Relaxed surfaces of AlPt4Cu4 (I4/mmm)

Miller indices refer to the conventional cell with roughly a = 8.1 Å, c = 3.6 Å. A slab's termination, or an adsorbate's site, needn't be the most stable one. Unless it was free, the lattice is the bulk crystal's, which may come from another functional.

A (301) slab with O added as an adsorbate (4 Al, 16 Cu, 1 O and 16 Pt atoms), relaxed in RPBE with the first 18 atoms held:
37
Lattice="8.0872 0 0 3.7402 7.1704 0 0 0 21.0005" pbc="T T F"
Cu 10.371 6.287 5.839
Pt 5.087 1.498 5.88
Pt 3.68 3.818 5.88
Al 2.459 1.491 5.978
Pt 7.86 1.529 5.966
Cu 6.404 3.882 5.977
Cu 9.099 3.959 5.988
Cu 7.718 6.236 5.988
Pt 4.991 6.261 5.966
Al 0.027 0.017 8.123
Pt 2.688 0.027 8.136
Pt 5.463 0.01 8.131
Pt 1.267 2.371 8.136
Pt 2.535 4.839 8.131
Cu 7.848 4.758 8.083
Cu 3.992 2.42 8.189
Cu 6.612 2.46 8.168
Cu 5.239 4.725 8.168
Pt 6.838 0.81 10.337
Cu 4.108 0.958 10.3
Cu 2.718 3.195 10.335
Cu 5.332 3.278 10.325
Al 9.32 5.635 10.334
Cu 1.5 0.874 10.429
Pt 8.037 3.297 10.36
Pt 3.897 5.625 10.386
Pt 6.647 5.642 10.396
Pt 8.197 6.606 12.442
Cu 8.352 1.707 12.491
Cu 2.926 1.756 12.478
Pt 5.705 1.882 12.547
Pt 9.543 4.152 12.507
Cu 5.389 6.641 12.589
Cu 10.813 6.584 12.635
Pt 4.086 4.07 12.712
Al 6.962 4.199 12.653
O 5.711 4.98 13.674

A (301) slab with O added as an adsorbate (4 Al, 16 Cu, 1 O and 16 Pt atoms), relaxed in RPBE with the first 18 atoms held:
37
Lattice="8.0872 0 0 3.7402 7.1704 0 0 0 21.0005" pbc="T T F"
Cu 10.371 6.287 5.839
Pt 5.087 1.498 5.88
Pt 3.68 3.818 5.88
Al 2.459 1.491 5.978
Pt 7.86 1.529 5.966
Cu 6.404 3.882 5.977
Cu 9.099 3.959 5.988
Cu 7.718 6.236 5.988
Pt 4.991 6.261 5.966
Al 0.027 0.017 8.123
Pt 2.688 0.027 8.136
Pt 5.463 0.01 8.131
Pt 1.267 2.371 8.136
Pt 2.535 4.839 8.131
Cu 7.848 4.758 8.083
Cu 3.992 2.42 8.189
Cu 6.612 2.46 8.168
Cu 5.239 4.725 8.168
Cu 2.701 3.113 10.245
Pt 6.927 0.81 10.303
Cu 4.134 0.934 10.286
Cu 5.356 3.224 10.328
Al 9.251 5.684 10.285
Cu 1.493 0.873 10.431
Pt 8.072 3.337 10.4
Pt 6.566 5.635 10.389
Pt 3.762 5.488 10.58
Pt 9.935 4.362 12.393
Pt 8.144 6.631 12.446
Cu 3.086 1.838 12.452
Pt 5.737 1.826 12.563
Cu 8.459 1.797 12.585
Cu 5.442 6.688 12.555
Al 7.067 4.23 12.698
Cu 10.913 6.754 12.719
Pt 4.563 4.2 12.779
O 8.445 3.526 13.626

A (301) slab (4 Al, 16 Cu and 16 Pt atoms), relaxed in RPBE with the first 18 atoms held:
36
Lattice="8.0872 0 0 3.7402 7.1704 0 0 0 21.0005" pbc="T T F"
Cu 10.371 6.287 5.839
Pt 5.087 1.498 5.88
Pt 3.68 3.818 5.88
Al 2.459 1.491 5.978
Pt 7.86 1.529 5.966
Cu 6.404 3.882 5.977
Cu 9.099 3.959 5.988
Cu 7.718 6.236 5.988
Pt 4.991 6.261 5.966
Al 0.027 0.017 8.123
Pt 2.688 0.027 8.136
Pt 5.463 0.01 8.131
Pt 1.267 2.371 8.136
Pt 2.535 4.839 8.131
Cu 7.848 4.758 8.083
Cu 3.992 2.42 8.189
Cu 6.612 2.46 8.168
Cu 5.239 4.725 8.168
Cu 4.05 0.948 10.324
Pt 6.78 0.893 10.341
Cu 2.714 3.152 10.324
Pt 3.928 5.599 10.341
Al 9.351 5.669 10.304
Cu 1.432 0.868 10.416
Cu 5.371 3.256 10.359
Pt 8.144 3.325 10.425
Pt 6.714 5.683 10.425
Cu 3.932 2.384 12.521
Pt 10.407 4.668 12.484
Pt 8.952 7.069 12.484
Cu 2.601 0.079 12.56
Cu 1.273 2.27 12.56
Pt 6.662 2.39 12.62
Al 7.803 4.73 12.642
Pt 5.201 4.802 12.62
Cu 11.749 7.123 12.562

A (301) slab with CO added as an adsorbate (4 Al, 1 C, 16 Cu, 1 O and 16 Pt atoms), relaxed in RPBE with the first 18 atoms held:
38
Lattice="8.0872 0 0 3.7402 7.1704 0 0 0 21.0005" pbc="T T F"
Cu 10.371 6.287 5.839
Pt 5.087 1.498 5.88
Pt 3.68 3.818 5.88
Al 2.459 1.491 5.978
Pt 7.86 1.529 5.966
Cu 6.404 3.882 5.977
Cu 9.099 3.959 5.988
Cu 7.718 6.236 5.988
Pt 4.991 6.261 5.966
Al 0.027 0.017 8.123
Pt 2.688 0.027 8.136
Pt 5.463 0.01 8.131
Pt 1.267 2.371 8.136
Pt 2.535 4.839 8.131
Cu 7.848 4.758 8.083
Cu 3.992 2.42 8.189
Cu 6.612 2.46 8.168
Cu 5.239 4.725 8.168
Cu 4.113 0.923 10.309
Cu 2.67 3.103 10.266
Cu 5.302 3.216 10.337
Al 9.258 5.616 10.313
Pt 6.86 0.715 10.352
Cu 1.47 0.837 10.392
Pt 8.002 3.249 10.369
Pt 6.585 5.618 10.365
Pt 3.818 5.422 10.608
Pt 9.662 4.192 12.429
Cu 8.439 1.747 12.505
Cu 3.034 1.83 12.464
Al 7.004 4.245 12.521
Pt 8.161 6.628 12.482
Cu 5.443 6.692 12.527
Pt 5.785 1.922 12.583
Cu 10.841 6.656 12.731
Pt 4.334 4.321 13.036
C 4.448 4.019 14.871
O 4.494 3.887 16.021

A (301) slab with CO added as an adsorbate (4 Al, 1 C, 16 Cu, 1 O and 16 Pt atoms), relaxed in RPBE with the first 18 atoms held:
38
Lattice="8.0872 0 0 3.7402 7.1704 0 0 0 21.0005" pbc="T T F"
Cu 10.371 6.287 5.839
Pt 5.087 1.498 5.88
Pt 3.68 3.818 5.88
Al 2.459 1.491 5.978
Pt 7.86 1.529 5.966
Cu 6.404 3.882 5.977
Cu 9.099 3.959 5.988
Cu 7.718 6.236 5.988
Pt 4.991 6.261 5.966
Al 0.027 0.017 8.123
Pt 2.688 0.027 8.136
Pt 5.463 0.01 8.131
Pt 1.267 2.371 8.136
Pt 2.535 4.839 8.131
Cu 7.848 4.758 8.083
Cu 3.992 2.42 8.189
Cu 6.612 2.46 8.168
Cu 5.239 4.725 8.168
Cu 4.124 0.94 10.329
Pt 6.853 0.859 10.332
Cu 2.748 3.201 10.331
Cu 5.363 3.246 10.325
Cu 1.508 0.907 10.411
Pt 8.161 3.34 10.413
Pt 3.887 5.623 10.378
Pt 6.647 5.618 10.364
Al 9.335 5.68 10.359
Cu 2.941 1.715 12.496
Cu 8.328 1.674 12.513
Al 6.877 4.168 12.548
Pt 8.103 6.549 12.508
Cu 5.367 6.598 12.498
Pt 5.669 1.85 12.59
Cu 10.781 6.595 12.613
Pt 9.551 4.052 12.683
Pt 4.244 4.178 12.755
C 2.78 4.251 14.205
O 2.821 4.316 15.384

A (301) slab (4 Al, 16 Cu and 16 Pt atoms), relaxed in RPBE with the first 18 atoms held:
36
Lattice="8.0872 0 0 3.7402 7.1704 0 0 0 21.0005" pbc="T T F"
Cu 10.371 6.287 5.839
Pt 5.087 1.498 5.88
Pt 3.68 3.818 5.88
Al 2.459 1.491 5.978
Pt 7.86 1.529 5.966
Cu 6.404 3.882 5.977
Cu 9.099 3.959 5.988
Cu 7.718 6.236 5.988
Pt 4.991 6.261 5.966
Al 0.027 0.017 8.123
Pt 2.688 0.027 8.136
Pt 5.463 0.01 8.131
Pt 1.267 2.371 8.136
Pt 2.535 4.839 8.131
Cu 7.848 4.758 8.083
Cu 3.992 2.42 8.189
Cu 6.612 2.46 8.168
Cu 5.239 4.725 8.168
Cu 4.101 0.938 10.335
Cu 2.729 3.199 10.335
Cu 5.348 3.241 10.313
Pt 6.806 0.818 10.371
Cu 1.495 0.904 10.419
Pt 8.073 3.286 10.37
Pt 6.65 5.637 10.369
Al 9.309 5.642 10.371
Pt 3.873 5.652 10.372
Cu 8.338 1.7 12.517
Cu 2.941 1.78 12.518
Pt 9.575 4.14 12.53
Al 6.891 4.175 12.532
Cu 5.367 6.603 12.517
Pt 8.101 6.57 12.531
Pt 5.669 1.853 12.621
Pt 4.269 4.166 12.621
Cu 10.803 6.547 12.672
